Relaxed structures from a DFT study of interstitial F at the (101)[010] symmetric tilt grain boundary in θ-CuAl2

They can include metastable forms and reference structures, such as a clean host or a free molecule. Learned potentials proposed many of the starting structures, and made any amorphous part.

A bicrystal and its third vector (Al112Cu56F), relaxed in r2SCAN:
169
Lattice="9.0021 -3.8423 -0.0054 6.0014 7.6847 -0.0033 -0.0156 0.0006 26.5675" pbc="T T T"
Cu 6.04 -1.503 0
Al 4.081 0.086 0.003
Al 10.083 0.087 -0.003
Al 0.993 0.965 0.006
Al 6.997 0.968 -0.003
Cu 3.039 2.337 0.007
Cu 9.042 2.34 -0.001
Al 7.076 3.925 0.001
Al 13.082 3.927 -0.003
Al 4.003 4.801 0.002
Al 10.001 4.805 -0.003
Cu 6.042 6.182 0.003
Al 8.061 -1.407 1.558
Al 5.063 2.436 1.565
Al 11.067 2.438 1.557
Al 8.067 6.284 1.566
Cu 11.968 0.042 1.948
Cu 8.969 -3.802 1.952
Cu 5.968 0.042 1.953
Cu 8.969 3.886 1.955
Al 2.096 1.577 2.37
Al 8.096 1.578 2.36
Al 5.097 5.416 2.364
Al 11.094 5.423 2.359
Al 3.969 0.075 3.501
Al 9.968 0.071 3.492
Al 6.968 3.913 3.495
Al 12.97 3.916 3.486
Cu 9 -2.261 3.801
Cu 6.003 1.578 3.807
Cu 12.002 1.579 3.8
Cu 9 5.424 3.807
Al 6.96 -0.769 4.163
Al 3.963 3.072 4.162
Al 9.96 3.076 4.164
Al 6.959 6.917 4.172
Al 2.037 1.585 5.364
Al 8.041 1.582 5.361
Al 5.042 5.422 5.359
Al 11.04 5.425 5.359
Cu 3.005 -0.761 5.694
Cu 9.002 -0.762 5.687
Cu 6.006 3.076 5.691
Cu 12.006 3.082 5.677
Al 8.044 -3.099 6.031
Al 5.051 0.739 6.039
Al 11.047 0.739 6.025
Al 8.048 4.583 6.03
Al 6.968 -0.753 7.228
Al 3.977 3.088 7.224
Al 9.969 3.091 7.218
Al 6.974 6.936 7.217
Cu 3.011 0.755 7.564
Cu 9.012 0.755 7.566
Cu 6.017 4.59 7.562
Cu 12.011 4.593 7.56
Al 3.97 -1.588 7.902
Al 9.974 -1.595 7.893
Al 6.976 2.25 7.91
Al 12.985 2.253 7.871
Al 11.081 0.738 9.03
Al 8.049 -3.062 9.093
Al 5.057 0.755 9.096
Al 8.053 4.607 9.089
Cu 6.011 6.111 9.429
Cu 6.003 -1.584 9.464
Cu 3.018 2.258 9.451
Cu 9.013 2.265 9.46
Al 11.049 3.799 9.746
Al 2.032 -0.052 9.764
Al 8.048 -0.091 9.756
Al 5.07 3.742 9.768
Al 3.903 -1.561 10.891
Al 9.924 -1.558 10.915
Al 6.948 2.245 10.922
Al 12.985 2.263 10.871
Cu 6.058 -0.047 11.34
Cu 3.046 3.799 11.329
Cu 9.006 3.825 11.349
Cu 6.029 7.664 11.312
Al 10.339 1.755 11.484
Al 6.976 5.37 11.629
Al 6.918 -2.451 11.708
Al 3.977 1.42 11.654
Cu 8.966 -2.319 13.289
Al 4.9 -0.876 13.298
Al 7.641 -0.292 13.327
Al 1.893 -0.063 13.311
Cu 5.921 1.526 13.297
Cu 12.003 1.527 13.29
Al 2.134 2.733 13.288
Al 13.976 2.967 13.285
Al 7.595 3.303 13.292
Al 4.887 3.792 13.317
Al 10.9 3.806 13.349
Cu 8.946 5.41 13.29
F 8.998 0.873 13.571
Al 6.906 -2.46 14.893
Al 3.953 1.419 14.94
Al 10.105 1.583 14.936
Al 6.955 5.362 14.95
Cu 8.991 3.82 15.222
Cu 6.013 -0.05 15.263
Cu 3.003 3.802 15.257
Cu 6.013 7.657 15.274
Al 3.881 -1.565 15.696
Al 9.911 -1.579 15.668
Al 6.89 2.262 15.674
Al 12.92 2.263 15.67
Al 2.011 -0.06 16.825
Al 8.015 -0.106 16.822
Al 5.021 3.76 16.806
Al 11.015 3.771 16.792
Cu 5.969 -1.593 17.127
Cu 8.981 2.248 17.078
Cu 2.991 2.261 17.141
Cu 5.975 6.111 17.144
Al 8.018 -3.071 17.487
Al 5.024 0.754 17.503
Al 11.026 0.751 17.484
Al 8.022 4.601 17.482
Al 3.934 -1.595 18.685
Al 9.947 -1.587 18.674
Al 6.95 2.254 18.665
Al 12.941 2.252 18.677
Cu 2.978 0.755 19.023
Cu 8.981 0.757 18.997
Cu 5.98 4.595 19.011
Cu 11.973 4.588 19.006
Al 6.936 -0.754 19.346
Al 9.932 3.089 19.329
Al 3.942 3.092 19.351
Al 6.939 6.937 19.357
Al 8.009 -3.097 20.54
Al 5.017 0.741 20.543
Al 11.014 0.742 20.533
Al 8.018 4.582 20.541
Cu 2.971 -0.761 20.888
Cu 8.972 -0.759 20.877
Cu 5.974 3.08 20.879
Cu 11.97 3.081 20.881
Al 2.006 1.586 21.221
Al 8.01 1.585 21.2
Al 5.008 5.426 21.212
Al 11.007 5.425 21.207
Al 6.928 -0.766 22.397
Al 3.931 3.074 22.409
Al 9.926 3.076 22.4
Al 6.924 6.916 22.402
Cu 8.967 -2.26 22.762
Cu 5.971 1.582 22.764
Cu 11.969 1.58 22.759
Cu 8.967 5.424 22.767
Al 3.936 0.076 23.081
Al 9.936 0.074 23.07
Al 6.935 3.916 23.078
Al 12.937 3.916 23.076
Al 2.064 1.578 24.211
Al 8.064 1.58 24.202
Al 5.064 5.419 24.207
Al 11.061 5.425 24.203
Cu 8.937 -3.801 24.612
Cu 5.937 0.043 24.618
Cu 11.935 0.043 24.613
Cu 8.937 3.886 24.618
Al 8.031 -1.405 25.004
Al 5.032 2.439 25.007
Al 11.035 2.439 25.005
Al 8.034 6.284 25.006

A bicrystal and its third vector (Al28Cu14F), relaxed in r2SCAN:
43
Lattice="3.0007 3.8423 0 -3.0007 3.8423 -0.0001 0.0003 -0.0003 26.9771" pbc="T T T"
Al 1.086 3.906 0.007
Al -1.993 4.781 0.007
Cu 0.048 6.161 0.007
Al -0.929 2.415 1.583
Cu 2.978 3.865 1.968
Al -0.893 5.397 2.373
Al 0.976 3.89 3.518
Cu 0.011 1.558 3.834
Al -2.038 3.05 4.191
Al -0.954 5.409 5.402
Cu 0.003 3.063 5.72
Al 2.046 4.565 6.063
Al -2.033 3.073 7.275
Cu 0.01 4.574 7.609
Al 0.97 2.228 7.936
Al 2.065 4.582 9.108
Cu -0.005 6.107 9.517
Al -0.95 3.801 9.801
Al 0.996 2.284 11.029
Cu 2.96 3.827 11.481
Al 1.385 5.686 11.504
Cu -0.093 1.611 13.496
Al 1.512 3.415 13.496
Al -1.56 3.603 13.496
F -0.041 4.568 13.497
Cu 2.96 3.826 15.511
Al 1.384 5.685 15.488
Al 0.996 2.283 15.963
Al -0.949 3.8 17.19
Cu -0.006 6.106 17.475
Al 2.065 4.581 17.882
Al 0.97 2.227 19.055
Cu 0.009 4.573 19.382
Al -2.033 3.072 19.716
Al 2.045 4.564 20.929
Cu 0.002 3.062 21.271
Al -0.955 5.408 21.589
Al -2.039 3.049 22.8
Cu 0.011 1.557 23.157
Al 0.976 3.889 23.473
Al -0.894 5.396 24.618
Cu 2.978 3.864 25.023
Al -0.929 2.415 25.408
